Relaxed structures: P63/mmc PtSn(10-11) on Fddd TiGe2(001)

4 cells of PtSn(10-11) on 5 of TiGe2(001), with [1-210] along [010]; the film is strained by +4.0% and −4.0% in the plane and +0.4% along its normal. The learned potential PET-MAD placed the film on the substrate, for up to three pairs of terminations. DFT then relaxed up to 6 Å on each side of the interface, with the rest of the substrate held and the rest of the film rigid, and the same atoms of each slab alone.

The interface (60 Ge, 32 Pt, 32 Sn and 30 Ti atoms), relaxed in r2SCAN+rVV10:
154
Lattice="7.4165 4.3312 0 -10.0317 8.6623 0 0 0 38.4" pbc="T T F"
Ge 2.481 1.595 7.652
Ge -0.033 2.739 7.658
Ge -5.021 5.926 7.652
Ge -0.048 5.926 7.652
Ge 4.925 5.926 7.652
Ge -7.536 7.07 7.658
Ge -2.563 7.07 7.658
Ge 2.41 7.07 7.658
Ge -2.577 10.257 7.652
Ge -5.092 11.401 7.658
Ti -2.529 4.328 7.817
Ti 2.444 4.328 7.817
Ti -5.059 8.659 7.817
Ti -0.086 8.659 7.817
Ti -2.615 12.99 7.817
Ti -5.016 4.33 9.84
Ti -0.043 4.33 9.84
Ti 4.93 4.33 9.84
Ti -7.545 8.661 9.84
Ti -2.572 8.661 9.84
Ge -0.061 1.434 9.896
Ge -2.467 2.889 9.897
Ge 2.506 2.889 9.897
Ge -2.591 5.765 9.896
Ge 2.382 5.765 9.896
Ge -4.997 7.22 9.897
Ge -0.024 7.22 9.897
Ge -5.12 10.097 9.896
Ge -0.147 10.097 9.896
Ge -2.553 11.552 9.897
Ge -3.794 3.595 12.033
Ge 1.179 3.595 12.033
Ge 6.152 3.595 12.033
Ge -1.267 5.066 12.034
Ge 3.706 5.066 12.034
Ge -6.324 7.927 12.033
Ge -1.351 7.927 12.033
Ge -8.769 9.397 12.034
Ge -3.796 9.397 12.034
Ge 1.177 9.397 12.034
Ti -1.265 2.166 12.053
Ti 3.708 2.166 12.053
Ti -3.794 6.497 12.053
Ti 1.179 6.497 12.053
Ti -1.35 10.829 12.053
Ti 1.253 2.164 14.223
Ge -1.311 3.624 14.212
Ge 3.72 3.62 14.219
Ge -3.777 5.048 14.206
Ti -6.308 6.501 14.208
Ti -1.31 6.502 14.219
Ti 3.69 6.485 14.214
Ge 1.144 7.936 14.225
Ge -8.79 7.964 14.22
Ge -3.818 7.952 14.242
Ge -6.291 9.387 14.233
Ge -1.349 9.38 14.229
Ti -3.82 10.839 14.244
Ge 1.192 5.06 14.256
Ge 6.192 5.057 14.254
Ge 2.505 1.463 16.449
Ge -0.009 2.979 16.354
Ti -2.564 4.322 16.405
Ti 2.509 4.333 16.411
Ge -5.006 5.792 16.35
Ge -7.617 7.2 16.428
Ge -2.561 7.187 16.436
Ge 2.454 7.157 16.368
Ti -10.001 8.675 16.439
Ti -5.087 8.659 16.433
Ti -0.069 8.684 16.397
Ge -0.167 5.831 16.503
Ge 4.917 5.8 16.473
Ge -2.528 10.119 16.472
Ge -5.074 11.528 16.476
Ti 2.444 8.535 18.494
Ge -0.023 1.663 18.563
Ge 2.252 2.928 18.597
Ge -2.401 2.955 18.628
Ge 2.236 5.783 18.633
Ge -6.435 6.305 18.591
Ge 0.061 7.384 18.622
Ti -2.531 8.541 18.593
Ti -7.567 8.694 18.589
Ti -0.101 4.395 18.68
Ti 4.767 4.438 18.688
Ge -3.988 10.854 18.748
Ge -3.192 6.004 18.753
Ge -5.016 8.513 19.221
Ge -1.416 10.649 19.468
Pt -2.632 12.767 20.038
Pt -6.217 10.743 20.19
Pt -1.372 6.474 20.324
Pt 3.762 6.34 20.554
Pt 2.31 8.684 20.923
Pt -0.137 4.354 21.447
Sn -1.123 1.819 21.481
Sn 2.544 4.097 21.463
Sn -2.499 8.467 21.664
Sn -6.322 6.411 21.816
Pt -5.204 8.812 21.756
Sn -7.937 9.303 21.831
Pt -1.55 11.097 21.925
Sn -2.756 4.791 21.964
Sn 0.745 6.894 21.997
Sn -4.239 11.387 22.01
Pt 4.56 4.847 23.133
Pt 0.922 2.589 23.203
Pt -4.088 6.914 23.325
Pt -0.442 9.08 23.358
Sn -0.257 4.574 24.526
Sn -5.305 8.99 24.529
Sn 3.439 6.751 24.551
Sn -1.616 11.146 24.636
Pt -2.96 4.931 24.698
Pt 0.741 7.112 24.72
Pt -8.001 9.34 24.744
Pt -4.334 11.559 24.785
Sn -0.693 1.077 24.852
Sn 3.013 3.244 24.854
Sn -5.664 5.32 24.941
Sn -1.967 7.474 24.943
Pt -1.859 3.056 26.23
Pt 1.849 5.221 26.23
Pt -6.875 7.387 26.23
Pt -3.167 9.552 26.23
Sn -3.035 5.065 27.537
Sn 0.673 7.231 27.537
Sn -8.051 9.396 27.537
Sn -4.343 11.562 27.537
Pt -0.718 1.097 27.685
Pt 2.991 3.263 27.685
Pt -5.734 5.428 27.685
Pt -2.025 7.594 27.685
Sn 0.28 3.649 27.896
Sn 3.988 5.815 27.896
Sn -4.736 7.98 27.896
Sn -1.028 10.146 27.896
Pt -0.918 5.691 29.257
Pt 2.79 7.857 29.257
Pt -5.934 10.022 29.257
Pt -2.226 12.188 29.257
Sn -0.798 1.228 30.491
Sn 2.91 3.393 30.491
Sn -5.814 5.559 30.491
Sn -2.106 7.724 30.491
Pt 0.287 3.625 30.592
Pt 3.996 5.79 30.592
Pt -4.729 7.956 30.592
Pt -1.02 10.121 30.592
Sn -2.45 4.057 30.835
Sn 1.259 6.222 30.835
Sn -7.466 8.388 30.835
Sn -3.757 10.554 30.835

The strained slab of P63/mmc PtSn(10-11) alone (32 Pt and 32 Sn atoms), relaxed in r2SCAN+rVV10:
64
Lattice="7.4165 4.3312 0 -10.0317 8.6623 0 0 0 24" pbc="T T F"
Pt 3.609 2.246 6.842
Pt 7.317 4.411 6.842
Pt -1.407 6.577 6.842
Pt 2.302 8.743 6.842
Sn -1.273 2.08 7.862
Sn 2.435 4.246 7.862
Sn -6.289 6.411 7.862
Sn -2.581 8.577 7.862
Pt -0.246 4.574 8.152
Sn -2.957 4.973 8.237
Pt 3.463 6.74 8.152
Sn 0.751 7.139 8.237
Pt -5.261 8.905 8.152
Sn -7.973 9.305 8.237
Pt -1.553 11.071 8.152
Sn -4.265 11.47 8.237
Pt 0.901 2.645 9.607
Pt 4.609 4.811 9.607
Pt -4.115 6.977 9.607
Pt -0.406 9.142 9.607
Sn -0.302 4.658 10.872
Sn 3.406 6.824 10.872
Sn -5.318 8.99 10.872
Sn -1.609 11.155 10.872
Pt -2.99 4.999 11.042
Pt 0.718 7.165 11.042
Pt -8.006 9.33 11.042
Pt -4.298 11.496 11.042
Sn -0.67 1.052 11.207
Sn 3.038 3.217 11.207
Sn -5.686 5.383 11.207
Sn -1.978 7.548 11.207
Pt -1.855 3.064 12.544
Pt 1.853 5.23 12.544
Pt -6.871 7.395 12.544
Pt -3.163 9.561 12.544
Sn -3.032 5.074 13.851
Sn 0.677 7.239 13.851
Sn -8.047 9.405 13.851
Sn -4.339 11.571 13.851
Pt -0.714 1.106 14
Pt 2.994 3.271 14
Pt -5.73 5.437 14
Pt -2.021 7.603 14
Sn 0.283 3.658 14.211
Sn 3.992 5.823 14.211
Sn -4.732 7.989 14.211
Sn -1.024 10.154 14.211
Pt -0.915 5.7 15.571
Pt 2.794 7.865 15.571
Pt -5.931 10.031 15.571
Pt -2.222 12.197 15.571
Sn -0.794 1.236 16.805
Sn 2.914 3.402 16.805
Sn -5.81 5.567 16.805
Sn -2.102 7.733 16.805
Pt 0.291 3.633 16.906
Pt 3.999 5.799 16.906
Pt -4.725 7.964 16.906
Pt -1.017 10.13 16.906
Sn -2.446 4.065 17.15
Sn 1.262 6.231 17.15
Sn -7.462 8.397 17.15
Sn -3.754 10.562 17.15

The interface (60 Ge, 32 Pt, 32 Sn and 30 Ti atoms), relaxed in r2SCAN+rVV10:
154
Lattice="7.4165 4.3312 0 -10.0317 8.6623 0 0 0 38.4" pbc="T T F"
Ge 2.481 1.595 7.444
Ge -0.033 2.739 7.449
Ge -5.021 5.926 7.444
Ge -0.048 5.926 7.444
Ge 4.925 5.926 7.444
Ge -7.536 7.07 7.449
Ge -2.563 7.07 7.449
Ge 2.41 7.07 7.449
Ge -2.577 10.257 7.444
Ge -5.092 11.401 7.449
Ti -2.529 4.328 7.608
Ti 2.444 4.328 7.608
Ti -5.059 8.659 7.608
Ti -0.086 8.659 7.608
Ti -2.615 12.99 7.608
Ti -5.016 4.33 9.631
Ti -0.043 4.33 9.631
Ti 4.93 4.33 9.631
Ti -7.545 8.661 9.631
Ti -2.572 8.661 9.631
Ge -0.061 1.434 9.688
Ge -2.467 2.889 9.688
Ge 2.506 2.889 9.688
Ge -2.591 5.765 9.688
Ge 2.382 5.765 9.688
Ge -4.997 7.22 9.688
Ge -0.024 7.22 9.688
Ge -5.12 10.097 9.688
Ge -0.147 10.097 9.688
Ge -2.553 11.552 9.688
Ti -1.265 2.166 11.844
Ti 3.708 2.166 11.844
Ge -3.794 3.595 11.825
Ge 1.179 3.595 11.825
Ge 6.152 3.595 11.825
Ge -1.267 5.066 11.825
Ge 3.706 5.066 11.825
Ti -3.794 6.497 11.844
Ti 1.179 6.497 11.844
Ge -6.324 7.927 11.825
Ge -1.351 7.927 11.825
Ge -8.769 9.397 11.825
Ge -3.796 9.397 11.825
Ge 1.177 9.397 11.825
Ti -1.35 10.829 11.844
Ti 1.219 2.165 14.002
Ge -1.284 3.61 14.027
Ge 3.69 3.609 14.013
Ge 1.201 5.049 14.023
Ge 6.177 5.05 14.031
Ge -3.771 5.051 14.022
Ti -6.277 6.491 14.023
Ti -1.301 6.493 13.996
Ti 3.67 6.494 14.024
Ge -8.795 7.942 14.014
Ge -3.818 7.938 14.014
Ge 1.157 7.942 14.025
Ge -6.289 9.378 13.997
Ge -1.329 9.385 14.016
Ti -3.841 10.833 14.005
Ge -0.01 2.867 16.223
Ge 4.938 2.907 16.221
Ti -2.521 4.338 16.221
Ti 2.457 4.316 16.194
Ge -5.032 5.739 16.238
Ge -0.075 5.789 16.211
Ge -7.521 7.221 16.21
Ge -2.542 7.205 16.168
Ge 2.451 7.235 16.24
Ti -0.111 8.639 16.221
Ti -10.009 8.667 16.229
Ti -5.059 8.693 16.18
Ge -7.553 10.087 16.166
Ge -2.596 10.152 16.189
Ge 4.893 5.738 16.251
Ti -2.636 8.69 18.248
Ge -2.449 2.892 18.34
Ge 2.292 5.771 18.323
Ge 0.227 1.432 18.447
Ge 2.574 2.769 18.425
Ti -0.031 4.343 18.41
Ge -4.986 7.277 18.406
Ti -7.44 8.619 18.354
Ge -0.017 10.055 18.372
Ti 4.879 4.346 18.484
Ge -2.649 5.913 18.497
Ge -0.127 7.164 18.48
Ti 2.434 8.62 18.493
Ge -5.125 10.105 18.517
Ge -2.797 11.596 18.482
Pt 3.602 6.532 20.339
Pt -1.367 10.817 20.344
Pt -5.122 8.664 20.626
Sn -1.023 1.841 20.776
Sn 2.532 3.984 20.813
Sn -5.976 5.96 20.775
Sn -2.349 8.231 20.895
Pt -0.174 4.424 20.974
Sn -2.844 4.679 21.035
Sn 0.946 6.889 21.073
Sn -4.027 11.143 21.113
Sn -7.797 8.946 21.156
Pt 4.735 4.612 22.2
Pt 1.065 2.397 22.408
Pt -3.971 6.771 22.418
Pt -0.285 8.987 22.385
Sn 3.58 6.591 23.599
Sn -5.188 8.828 23.566
Sn -1.476 10.981 23.614
Sn -0.13 4.447 23.743
Pt -2.855 4.796 23.854
Pt 0.873 7.019 23.872
Pt -7.869 9.135 23.886
Pt -4.179 11.374 23.882
Sn -0.567 0.877 24.029
Sn 3.181 3.051 24.033
Sn -5.541 5.193 24.063
Sn -1.829 7.347 24.069
Pt -6.725 7.23 25.342
Pt -3.047 9.405 25.32
Pt -1.734 2.898 25.366
Pt 2.002 5.081 25.356
Sn -2.909 4.93 26.66
Sn 0.799 7.096 26.66
Sn -7.925 9.261 26.66
Sn -4.217 11.427 26.66
Pt -0.59 0.959 26.828
Pt 3.119 3.124 26.828
Pt -5.605 5.29 26.828
Pt -1.897 7.456 26.828
Sn 0.422 3.486 26.994
Sn 4.13 5.651 26.994
Sn -4.594 7.817 26.994
Sn -0.885 9.982 26.994
Pt -0.762 5.51 28.295
Pt 2.946 7.675 28.295
Pt -5.778 9.841 28.295
Pt -2.069 12.007 28.295
Sn -0.63 1.015 29.655
Sn 3.079 3.181 29.655
Pt 0.378 3.549 29.72
Sn -5.645 5.346 29.655
Pt 4.086 5.714 29.72
Sn -1.937 7.512 29.655
Pt -4.638 7.88 29.72
Pt -0.929 10.045 29.72
Sn -2.292 3.869 30.038
Sn 1.417 6.034 30.038
Sn -7.307 8.2 30.038
Sn -3.599 10.366 30.038
Pt 1.538 1.551 31.052
Pt 5.246 3.716 31.052
Pt -3.478 5.882 31.052
Pt 0.23 8.047 31.052

The strained slab of P63/mmc PtSn(10-11) alone (32 Pt and 32 Sn atoms), relaxed in r2SCAN+rVV10:
64
Lattice="7.4165 4.3312 0 -10.0317 8.6623 0 0 0 24" pbc="T T F"
Sn -1.11 1.86 6.844
Sn 2.598 4.025 6.844
Sn -6.126 6.191 6.844
Sn -2.418 8.357 6.844
Pt -0.136 4.465 7.089
Pt 3.572 6.63 7.089
Pt -5.152 8.796 7.089
Pt -1.444 10.961 7.089
Sn -2.769 4.714 7.172
Sn 0.939 6.879 7.172
Sn -7.785 9.045 7.172
Sn -4.076 11.21 7.172
Pt 1.056 2.415 8.428
Pt 4.765 4.581 8.428
Pt -3.959 6.747 8.428
Pt -0.251 8.912 8.428
Sn -0.149 4.465 9.765
Sn 3.559 6.631 9.765
Sn -5.165 8.796 9.765
Sn -1.457 10.962 9.765
Pt -2.864 4.833 9.977
Pt 0.845 6.998 9.977
Pt -7.879 9.164 9.977
Pt -4.171 11.329 9.977
Sn -0.541 0.871 10.114
Sn 3.168 3.037 10.114
Sn -5.556 5.202 10.114
Sn -1.848 7.368 10.114
Pt -1.71 2.898 11.45
Pt 1.999 5.063 11.45
Pt -6.726 7.229 11.45
Pt -3.017 9.394 11.45
Sn -2.897 4.915 12.765
Sn 0.811 7.081 12.765
Sn -7.913 9.247 12.765
Sn -4.204 11.412 12.765
Pt -0.577 0.944 12.933
Pt 3.131 3.11 12.933
Pt -5.593 5.275 12.933
Pt -1.885 7.441 12.933
Sn 0.434 3.471 13.099
Sn 4.143 5.636 13.099
Sn -4.582 7.802 13.099
Sn -0.873 9.967 13.099
Pt -0.75 5.495 14.4
Pt 2.958 7.661 14.4
Pt -5.766 9.826 14.4
Pt -2.057 11.992 14.4
Sn -0.618 1 15.76
Sn 3.091 3.166 15.76
Pt 0.39 3.534 15.825
Sn -5.633 5.331 15.76
Pt 4.098 5.699 15.825
Sn -1.925 7.497 15.76
Pt -4.626 7.865 15.825
Pt -0.917 10.031 15.825
Sn -2.28 3.854 16.142
Sn 1.429 6.02 16.142
Sn -7.295 8.185 16.142
Sn -3.587 10.351 16.142
Pt 1.55 1.536 17.157
Pt 5.258 3.701 17.157
Pt -3.466 5.867 17.157
Pt 0.242 8.033 17.157
